Relaxed structures from a DFT study of one CO molecule in organosilicate glass (SiCOH) with two methyl groups to three Si (modelled as Si27C18O45H54)

They can include metastable forms, forms that only their symmetry keeps from distorting, and reference structures, such as a clean host or a free molecule. Many lattices were held, and may come from another functional. Learned potentials proposed many of the starting structures, and made any amorphous part.

A cell of the film with one added CO (19 C, 54 H, 46 O and 27 Si atoms), relaxed in r2SCAN+rVV10:
146
Lattice="12.0639 -0.3809 0.3076 -0.384 12.4813 -0.1706 0.303 -0.1637 11.7878" pbc="T T T"
H 4.893 11.091 0.184
Si 6.696 0.645 0.325
O 5.439 1.666 0.252
Si 3.933 2.263 0.343
H 10.933 2.47 0.294
C 11.908 2.963 0.291
H 6.618 10.697 0.314
H 0.541 2.69 0.52
Si 7.466 5.065 0.619
O 8.876 8.963 0.609
C 5.844 11.41 0.621
O 11.668 11.817 0.643
O 2.288 8.01 0.822
O 2.921 1.113 0.89
O 1.28 5.575 0.939
O 0.289 9.705 0.883
O 8.373 3.784 1.088
Si 11.83 4.63 1.062
O 8.137 6.462 1.055
O 7.768 1.19 1.422
O 6.058 4.934 1.401
O 3.9 3.431 1.469
Si 0.075 11.181 1.511
O 3.745 6.052 1.708
Si 2.249 6.639 1.668
H 5.757 11.327 1.709
Si 8.574 7.853 1.771
Si 8.31 2.526 2.109
Si 4.615 4.742 2.058
O 1.479 11.696 2.142
H 10.912 7.342 2.29
Si 2.577 0.674 2.426
O 11.133 4.593 2.533
O 7.305 8.456 2.617
O 9.816 2.301 2.696
C 10.018 7.594 2.864
O 11.02 10.77 2.969
O 1.505 1.728 3.061
H 4.808 1.394 3.169
O 1.726 6.896 3.175
H 4.23 12.121 3.189
O 7.362 2.87 3.389
H 10.237 8.507 3.42
C 4.105 0.604 3.456
Si 10.548 3.495 3.554
H 9.839 6.786 3.579
O 4.726 4.55 3.667
H 8.847 -0.069 3.984
H 8.274 10.668 3.997
O 5.892 6.822 4.118
Si 6.706 8.22 4.093
O 3.044 8.887 4.337
Si 0.59 1.946 4.393
Si 10.572 11.346 4.427
C 8.749 11.553 4.43
H 3.876 0.76 4.513
O 11.714 2.871 4.46
O 9.383 4.16 4.489
Si 1.851 7.79 4.505
O 5.656 9.402 4.478
Si 7.911 3.493 4.8
Si 5.525 5.403 4.785
O 0.442 8.513 4.756
O 11.706 0.27 4.915
O 7.919 8.156 5.145
O 6.866 4.639 5.265
Si 4.259 9.371 5.319
H 8.356 11.687 5.441
O 11.071 10.296 5.557
H 2.97 11.425 5.589
H 2.312 3.083 5.71
O 2.246 6.858 5.79
C 1.611 2.261 5.892
H 4.681 11.742 5.907
H 7.271 1.439 5.977
H 9.023 1.683 6.038
C 8.056 2.194 6.092
O 4.584 5.614 6.08
C 3.874 11.019 6.053
H 2.187 1.38 6.192
Si 11.549 8.87 6.151
O 10.247 7.921 6.377
O 4.38 8.231 6.501
Si 8.647 8.104 6.593
H 0.969 2.543 6.734
Si 3.62 6.786 6.679
H 7.956 2.637 7.083
H 3.691 10.922 7.127
C 4.968 2.418 7.169
H 8.265 5.762 7.211
O 8.394 9.556 7.287
H 1.211 10.253 7.253
C 0.416 9.514 7.41
C 8.005 6.737 7.635
H 6.914 6.779 7.728
O 5.44 3.208 7.834
H 0.882 8.587 7.759
H 5.836 11.254 8.06
H 12.025 6.099 8.226
C 3.313 6.421 8.449
H 5.622 9.544 8.466
H 11.837 9.502 8.522
H 10.659 1.852 8.643
H 2.952 5.396 8.575
H 8.44 6.807 8.636
H 9.008 2.487 8.715
Si 7.964 10.251 8.681
O 8.738 11.691 8.735
H 12.26 -0.364 8.841
C 6.141 10.466 8.754
H 10.902 4.92 8.9
H 0.569 5.151 8.918
H 2.583 7.099 8.901
H 4.251 6.51 9.009
C 11.816 5.489 9.109
C 9.789 1.994 9.293
H 1.246 12.088 9.321
C 0.664 0.117 9.52
H 0.858 1.18 9.702
H 2.149 10.174 9.747
H 3.575 1.963 9.758
H 5.808 10.755 9.753
O 8.451 9.308 9.924
Si 9.207 0.406 10.015
H 10.075 2.67 10.106
H 4.395 3.491 10.131
H 8.485 4.911 10.064
H 6.852 5.566 10.222
H 7.12 3.812 10.321
O 10.276 7.453 10.409
H 3.611 9.431 10.405
C 3.682 2.753 10.509
H 2.715 3.252 10.628
C 7.533 4.792 10.589
Si 11.574 6.493 10.633
O 7.724 0.572 10.657
H 0.48 3.261 10.73
O 0.799 7.807 10.662
C 2.668 9.918 10.676
O 10.867 9.998 10.704
Si 9.693 8.893 10.872
Si 11.244 11.562 10.984
O 10.242 -0.061 11.191
H 2.901 10.845 11.211
Si 1.633 8.769 11.677
O 11.305 5.51 11.908

A cell of the film with one added CO (19 C, 54 H, 46 O and 27 Si atoms), relaxed in r2SCAN+rVV10:
146
Lattice="12.0639 -0.3809 0.3076 -0.384 12.4813 -0.1706 0.303 -0.1637 11.7878" pbc="T T T"
H 4.927 11.047 0.029
Si 1.282 8.936 0.06
H 6.664 10.703 0.143
Si 3.909 2.258 0.2
H 10.836 2.515 0.242
C 11.82 2.98 0.335
O 10.907 5.704 0.307
C 5.874 11.402 0.444
O 8.876 8.961 0.549
H 0.399 2.661 0.575
Si 7.475 5.085 0.614
O 2.891 1.11 0.746
O 11.524 11.824 0.685
O 0.184 9.736 0.961
O 8.374 3.821 1.139
O 1.167 5.567 1.09
O 8.088 6.5 1.071
O 2.173 8.033 1.071
Si 11.728 4.604 1.196
O 7.674 1.231 1.265
O 6.041 4.931 1.338
O 3.952 3.358 1.395
O 3.692 5.984 1.538
H 5.805 11.338 1.534
Si 0.003 11.23 1.553
Si 8.54 7.904 1.747
Si 2.217 6.582 1.768
Si 4.59 4.717 1.964
Si 8.236 2.491 2.057
O 1.452 11.738 2.068
Si 2.614 0.683 2.301
H 10.862 7.383 2.311
O 7.269 8.564 2.55
O 9.727 2.166 2.628
O 11.042 4.466 2.669
C 9.961 7.641 2.87
H 4.928 1.253 2.967
O 1.623 1.786 2.986
H 4.224 11.996 2.987
O 11.024 10.866 3.085
C 4.177 0.515 3.266
O 7.273 2.77 3.344
O 1.908 6.712 3.348
H 10.177 8.549 3.436
Si 10.469 3.266 3.584
O 4.656 4.608 3.587
H 9.761 6.83 3.577
O 5.695 6.973 3.945
Si 6.612 8.312 3.997
H 3.984 0.678 4.33
H 9.234 0.304 4.394
Si 0.8 1.939 4.386
O 11.626 2.571 4.435
O 3 8.895 4.406
O 5.609 9.526 4.414
O 9.319 3.828 4.595
Si 5.491 5.527 4.629
Si 1.897 7.711 4.608
H 8.391 11.12 4.622
Si 10.823 11.391 4.617
O 0.204 0.487 4.804
Si 7.727 3.474 4.752
O 0.427 8.333 4.777
O 6.935 4.877 4.924
C 9.088 11.93 4.864
O 7.791 8.123 5.075
Si 4.248 9.432 5.318
H 2.295 3.572 5.424
O 11.19 10.187 5.627
H 2.94 11.481 5.565
C 1.851 2.619 5.732
H 2.663 1.936 6.003
O 11.716 5.087 5.991
O 4.685 5.677 6.024
O 2.325 6.891 5.954
H 4.641 11.788 5.965
H 9.314 -0.283 6.085
H 6.266 2.109 6.116
C 3.824 11.067 6.06
H 7.922 1.491 6.225
C 7.321 2.402 6.187
Si 11.53 8.705 6.162
O 10.154 7.841 6.257
Si 8.56 8.055 6.5
O 4.487 8.294 6.487
H 1.252 2.8 6.631
C 10.785 4.915 6.621
Si 3.768 6.836 6.722
H 7.445 2.952 7.125
H 8.019 5.734 7.117
H 3.593 10.953 7.123
O 8.364 9.512 7.194
H 1.215 9.904 7.324
C 0.343 9.251 7.465
C 7.906 6.72 7.574
H 6.841 6.88 7.781
H 0.705 8.293 7.848
H 5.833 11.144 7.994
H 9.206 2.233 8.24
H 0.302 6.252 8.204
C 3.574 6.471 8.508
H 8.446 6.724 8.525
H 11.778 9.328 8.541
H 5.632 9.456 8.478
H 0.372 -0.064 8.567
H 10.856 1.722 8.625
Si 7.97 10.178 8.612
O 8.751 11.611 8.648
H 3.207 5.451 8.652
C 6.149 10.39 8.721
C 9.859 1.891 9.046
H 4.534 6.557 9.028
H 2.866 7.157 8.986
H 11.257 4.647 9.152
H 0.865 5.11 9.421
C 12.069 5.332 9.413
H 1.331 12.058 9.496
C 0.746 0.077 9.587
H 3.451 2.069 9.646
H 0.914 1.147 9.75
H 5.824 10.721 9.708
H 9.937 2.698 9.784
O 8.496 9.22 9.828
Si 9.228 0.373 9.868
H 2.197 10.088 9.887
H 4.418 3.507 10.009
H 8.588 4.925 10.083
H 6.947 5.567 10.182
H 7.225 3.814 10.297
C 3.648 2.834 10.403
O 10.33 7.401 10.404
O 7.744 0.603 10.487
H 2.735 3.418 10.557
C 7.619 4.799 10.576
H 3.624 9.371 10.644
O 10.871 9.981 10.665
H 0.469 3.318 10.807
Si 11.597 6.449 10.792
O 0.798 7.782 10.833
Si 9.719 8.85 10.819
C 2.673 9.875 10.85
Si 11.223 11.547 10.972
O 10.232 -0.062 11.081
H 2.889 10.825 11.349
O 5.686 1.455 11.794
Si 6.975 0.483 11.917

A cell of the film with one added CO (19 C, 54 H, 46 O and 27 Si atoms), relaxed in r2SCAN+rVV10:
146
Lattice="12.0639 -0.3809 0.3076 -0.384 12.4813 -0.1706 0.303 -0.1637 11.7878" pbc="T T T"
Si 1.33 8.995 -0.075
H 10.965 2.516 0.311
C 11.94 3.011 0.31
Si 6.678 0.615 0.44
O 5.44 1.661 0.38
Si 3.944 2.286 0.393
H 4.86 11.076 0.365
H 0.573 2.739 0.54
H 6.583 10.676 0.49
Si 7.473 5.099 0.663
O 8.908 8.964 0.652
O 11.662 11.858 0.666
O 2.299 8.073 0.847
C 5.816 11.399 0.789
O 2.896 1.174 0.948
O 0.287 9.753 0.928
O 1.291 5.638 0.971
O 8.345 3.776 1.081
Si 11.85 4.678 1.079
O 8.197 6.458 1.133
O 7.79 1.181 1.487
O 3.9 3.5 1.469
O 6.071 4.994 1.458
Si 0.059 11.231 1.547
O 3.755 6.116 1.74
Si 2.259 6.704 1.697
Si 8.618 7.865 1.825
H 5.737 11.339 1.878
Si 8.307 2.546 2.137
Si 4.616 4.799 2.086
O 1.452 11.756 2.195
H 10.958 7.373 2.35
Si 2.544 0.737 2.481
O 11.134 4.647 2.539
O 9.818 2.356 2.725
O 7.341 8.465 2.662
C 10.064 7.632 2.921
O 10.99 10.826 2.993
O 1.465 1.79 3.104
H 4.767 1.464 3.233
O 1.734 6.97 3.202
H 4.189 12.193 3.265
O 7.355 2.912 3.409
C 4.063 0.676 3.522
H 10.281 8.555 3.46
Si 10.54 3.566 3.569
H 9.887 6.837 3.65
O 4.708 4.592 3.696
H 8.777 -0.081 4.021
H 8.261 10.653 4.031
Si 6.729 8.238 4.133
O 5.889 6.855 4.155
Si 0.542 2.01 4.43
O 3.08 8.945 4.36
O 11.695 2.957 4.501
O 9.364 4.252 4.476
Si 1.871 7.866 4.53
O 5.696 9.436 4.51
Si 10.538 11.403 4.45
C 8.71 11.551 4.464
H 3.828 0.843 4.576
Si 7.914 3.546 4.812
Si 5.512 5.436 4.816
O 0.475 8.615 4.78
O 11.623 0.355 4.919
O 7.935 8.153 5.192
O 6.846 4.662 5.299
Si 4.296 9.416 5.348
H 8.316 11.671 5.478
O 11.083 10.382 5.588
H 3.034 11.488 5.61
H 2.269 3.095 5.785
O 2.251 6.93 5.817
H 9.075 1.698 5.915
C 1.55 2.284 5.945
H 4.744 11.775 5.961
H 7.323 1.528 6.095
C 8.146 2.25 6.089
O 4.573 5.652 6.114
C 3.922 11.064 6.086
H 2.107 1.389 6.239
Si 11.573 8.959 6.177
O 10.281 7.998 6.403
O 4.403 8.273 6.527
Si 8.678 8.119 6.632
Si 3.623 6.84 6.708
H 0.902 2.564 6.783
C 5.023 2.633 7.132
H 8.206 2.708 7.077
H 8.43 5.757 7.211
H 3.718 10.958 7.156
O 8.369 9.552 7.343
H 1.226 10.352 7.284
C 0.441 9.602 7.436
C 8.111 6.705 7.654
H 7.02 6.677 7.751
H 0.921 8.677 7.773
O 5.609 3.223 7.905
H 0.009 6.535 7.933
H 5.783 11.262 8.199
C 3.318 6.485 8.479
H 5.601 9.527 8.509
H 10.419 1.941 8.634
H 2.952 5.462 8.612
H 11.859 9.572 8.554
H 8.546 6.783 8.654
Si 7.938 10.247 8.737
C 6.113 10.438 8.838
O 8.697 11.697 8.784
H 12.209 -0.308 8.867
H 8.769 2.526 8.929
H 10.944 4.973 8.905
H 0.609 5.204 8.935
H 2.595 7.168 8.934
H 4.26 6.571 9.034
C 11.857 5.542 9.121
H 1.214 12.163 9.326
C 9.626 2.026 9.385
C 0.623 0.174 9.541
H 0.8 1.239 9.727
H 3.712 1.888 9.791
H 2.122 10.272 9.802
H 5.801 10.665 9.86
O 8.441 9.317 9.982
Si 9.141 0.396 10.083
H 4.452 3.459 10.146
H 8.468 4.965 10.102
H 9.985 2.67 10.195
H 7.026 3.966 10.337
H 6.892 5.737 10.307
O 10.29 7.484 10.42
H 3.592 9.517 10.425
C 3.75 2.707 10.516
H 2.76 3.169 10.568
C 7.515 4.9 10.636
Si 11.598 6.539 10.647
O 0.808 7.868 10.691
C 2.653 9.999 10.718
O 10.863 10.029 10.733
O 7.662 0.48 10.751
H 0.513 3.312 10.751
Si 9.701 8.912 10.909
Si 11.226 11.597 11.013
O 10.216 -0.042 11.233
H 2.893 10.916 11.267
O 11.326 5.548 11.913

A cell of the film with one added CO (19 C, 54 H, 46 O and 27 Si atoms), relaxed in r2SCAN+rVV10:
146
Lattice="12.0639 -0.3809 0.3076 -0.384 12.4813 -0.1706 0.303 -0.1637 11.7878" pbc="T T T"
O 5.463 1.667 0.238
O 5.404 8.356 0.194
H 4.966 11.104 0.194
Si 6.74 0.674 0.287
Si 3.942 2.225 0.262
H 10.9 2.455 0.271
C 11.875 2.946 0.323
H 6.698 10.731 0.265
H 0.483 2.663 0.574
Si 7.507 5.054 0.628
O 8.878 8.968 0.609
C 5.927 11.436 0.596
O 11.614 11.77 0.625
O 2.936 1.066 0.804
O 2.27 7.997 0.774
O 1.227 5.572 0.941
O 0.243 9.662 0.866
Si 11.781 4.606 1.109
O 8.039 6.508 1.077
O 8.424 3.851 1.248
O 6.023 4.872 1.248
O 7.813 1.24 1.37
O 3.852 3.408 1.373
Si 0.048 11.144 1.489
O 3.728 6.025 1.592
Si 2.238 6.626 1.622
H 5.88 11.349 1.686
Si 8.54 7.884 1.783
Si 4.594 4.713 1.944
O 1.475 11.657 2.067
Si 8.346 2.515 2.163
Si 2.6 0.622 2.341
H 10.864 7.305 2.301
O 11.123 4.557 2.6
O 7.306 8.553 2.632
O 9.852 2.246 2.73
C 9.974 7.574 2.874
O 1.557 1.691 2.998
O 11.027 10.749 2.981
H 4.854 1.282 3.091
O 1.776 6.895 3.143
H 4.234 12.009 3.07
C 4.133 0.501 3.358
H 10.214 8.476 3.439
O 7.397 2.773 3.462
Si 10.581 3.423 3.612
O 4.735 4.553 3.556
H 9.773 6.766 3.583
O 5.742 6.915 3.974
H 8.936 0.017 4.074
Si 6.634 8.267 4.066
H 8.276 10.769 4.139
H 3.903 0.636 4.418
Si 0.698 1.904 4.369
O 2.999 8.919 4.354
O 11.788 2.809 4.469
Si 1.846 7.774 4.483
O 5.615 9.465 4.487
Si 10.633 11.334 4.452
C 8.824 11.636 4.522
O 9.426 4.022 4.603
Si 5.509 5.467 4.647
O 0.406 8.438 4.728
Si 7.874 3.528 4.834
O 11.852 0.209 4.939
O 6.936 4.831 5.043
O 7.799 8.078 5.158
Si 4.221 9.387 5.336
H 2.482 3.051 5.601
O 11.091 10.25 5.566
H 2.924 11.43 5.634
H 8.495 11.81 5.551
C 1.776 2.243 5.822
O 2.252 6.828 5.751
O 4.611 5.611 5.984
H 4.632 11.737 5.995
H 2.347 1.359 6.125
Si 11.515 8.795 6.127
C 3.819 11.014 6.107
H 6.711 1.892 6.194
H 8.46 1.663 6.349
C 7.67 2.415 6.281
O 10.183 7.88 6.305
O 4.367 8.214 6.484
Si 3.633 6.75 6.628
Si 8.588 8.035 6.574
H 1.166 2.552 6.678
H 7.647 2.993 7.209
H 8.312 5.686 7.203
H 3.613 10.891 7.174
O 8.332 9.478 7.284
H 1.185 10.111 7.254
C 0.373 9.389 7.4
C 8.02 6.648 7.633
H 0.819 8.45 7.742
H 6.931 6.648 7.754
H 5.773 11.19 8.096
H 11.988 6.001 8.271
C 3.317 6.324 8.38
H 0.235 -0.066 8.507
H 9.128 2.376 8.524
H 2.923 5.305 8.455
H 11.798 9.386 8.512
H 5.569 9.475 8.49
H 10.751 1.673 8.558
H 8.478 6.737 8.622
Si 7.912 10.183 8.675
O 8.681 11.625 8.702
C 6.09 10.395 8.777
H 10.867 4.818 8.942
H 2.599 7.002 8.853
H 0.53 5.074 8.99
H 4.248 6.364 8.955
C 9.864 1.889 9.163
C 11.769 5.4 9.159
H 1.267 12.098 9.356
C 0.661 0.079 9.507
H 0.8 1.154 9.667
H 3.701 1.821 9.664
H 2.013 10.177 9.726
H 5.774 10.675 9.785
Si 9.205 0.363 9.948
H 10.152 2.598 9.946
O 8.415 9.257 9.925
H 4.489 3.371 10
H 7.091 5.394 10.115
H 8.757 4.802 10.152
H 3.492 9.384 10.27
C 3.757 2.649 10.378
H 2.782 3.143 10.412
H 7.413 3.664 10.359
O 10.227 7.4 10.419
O 7.741 0.617 10.605
C 7.763 4.678 10.593
C 2.582 9.886 10.614
Si 11.516 6.432 10.663
O 0.747 7.747 10.66
O 10.852 9.948 10.656
H 0.5 3.26 10.783
Si 9.67 8.856 10.861
Si 11.223 11.513 10.95
O 10.219 -0.115 11.138
C 5.648 7.519 11.071
H 2.873 10.792 11.156
Si 1.582 8.735 11.646
O 11.234 5.481 11.962

A cell of the film (18 C, 54 H, 45 O and 27 Si atoms), relaxed in r2SCAN+rVV10:
144
Lattice="12.0639 -0.3809 0.3076 -0.384 12.4813 -0.1706 0.303 -0.1637 11.7878" pbc="T T T"
H 4.909 11.102 0.204
Si 6.721 0.647 0.321
O 5.462 1.665 0.272
Si 3.953 2.254 0.301
H 10.905 2.486 0.277
C 11.879 2.979 0.336
H 6.634 10.692 0.278
H 0.485 2.698 0.588
O 8.879 8.959 0.627
C 5.876 11.409 0.614
O 11.615 11.812 0.646
Si 7.481 5.071 0.671
O 2.926 1.105 0.826
O 2.251 8.031 0.849
O 0.236 9.706 0.898
O 1.212 5.604 0.994
Si 11.771 4.638 1.124
O 8.099 6.481 1.143
O 8.386 3.803 1.173
O 7.792 1.196 1.417
O 3.88 3.422 1.429
O 6.043 4.908 1.387
Si 0.042 11.19 1.516
O 3.722 6.042 1.611
Si 2.234 6.647 1.674
H 5.822 11.318 1.703
Si 8.561 7.885 1.815
Si 4.584 4.743 2.014
O 1.466 11.702 2.099
Si 8.318 2.511 2.152
H 10.891 7.354 2.335
Si 2.588 0.669 2.365
O 11.075 4.589 2.597
O 7.305 8.538 2.646
O 9.822 2.269 2.736
C 10.002 7.621 2.91
O 1.543 1.742 3.013
O 11.015 10.803 3.003
H 4.848 1.326 3.105
H 4.215 12.058 3.114
O 1.802 6.892 3.209
C 4.121 0.556 3.385
O 7.366 2.819 3.44
H 10.233 8.535 3.458
Si 10.545 3.453 3.612
O 4.667 4.602 3.633
H 9.816 6.821 3.631
O 5.727 6.946 4.029
H 8.921 0.039 4.121
Si 6.645 8.281 4.091
H 8.281 10.79 4.196
H 3.891 0.711 4.442
Si 0.682 1.96 4.381
O 3.037 8.94 4.371
O 11.759 2.853 4.468
Si 1.874 7.808 4.526
O 5.649 9.501 4.508
Si 10.635 11.38 4.481
O 9.391 4.051 4.603
C 8.824 11.664 4.569
Si 5.482 5.502 4.705
O 0.442 8.494 4.75
Si 7.843 3.546 4.828
O 11.848 0.26 4.963
O 6.904 4.842 5.072
O 7.82 8.088 5.172
Si 4.251 9.431 5.351
H 2.454 3.14 5.597
O 11.115 10.298 5.587
H 2.934 11.467 5.621
H 8.504 11.839 5.601
C 1.759 2.326 5.829
O 2.269 6.893 5.822
H 4.639 11.796 5.978
H 2.341 1.452 6.139
O 4.618 5.664 6.063
Si 11.541 8.843 6.145
C 3.833 11.066 6.099
H 6.701 1.865 6.156
H 8.453 1.671 6.324
C 7.648 2.407 6.256
O 10.214 7.92 6.307
O 4.396 8.279 6.518
Si 8.619 8.048 6.583
H 1.146 2.637 6.683
Si 3.654 6.823 6.692
H 7.604 2.976 7.19
H 8.424 5.689 7.174
H 3.629 10.953 7.168
O 8.347 9.479 7.309
H 1.198 10.158 7.288
C 0.386 9.434 7.426
C 8.091 6.63 7.621
H 7.002 6.581 7.735
H 0.83 8.495 7.768
H 5.797 11.19 8.055
H 12.023 6.04 8.283
H 0.228 -0.021 8.529
H 9.077 2.369 8.523
C 3.359 6.445 8.461
H 11.804 9.429 8.533
H 5.574 9.496 8.518
H 10.732 1.758 8.648
H 2.999 5.418 8.579
H 8.543 6.719 8.613
Si 7.921 10.198 8.693
O 8.693 11.641 8.722
C 6.101 10.422 8.773
H 2.625 7.118 8.915
H 10.921 4.843 8.961
H 0.586 5.129 9.009
H 4.294 6.534 9.025
C 9.804 1.929 9.204
C 11.814 5.441 9.174
H 1.255 12.063 9.356
C 0.67 0.088 9.526
H 0.856 1.153 9.706
H 3.709 1.895 9.699
H 2.117 10.136 9.739
H 5.778 10.747 9.764
O 8.415 9.278 9.949
Si 9.192 0.377 9.975
H 10.013 2.659 9.994
H 4.521 3.428 10.057
H 8.592 4.923 10.143
H 6.959 5.588 10.248
H 7.213 3.83 10.345
C 3.779 2.711 10.426
O 10.246 7.43 10.418
H 3.574 9.431 10.447
H 2.811 3.218 10.47
O 7.726 0.586 10.642
C 7.621 4.806 10.633
Si 11.539 6.471 10.675
O 0.761 7.79 10.697
C 2.62 9.913 10.684
O 10.845 9.978 10.692
H 0.508 3.296 10.796
Si 9.672 8.874 10.882
Si 11.224 11.542 10.972
O 10.226 -0.077 11.155
H 2.832 10.857 11.198
Si 1.587 8.772 11.697
O 11.242 5.514 11.965
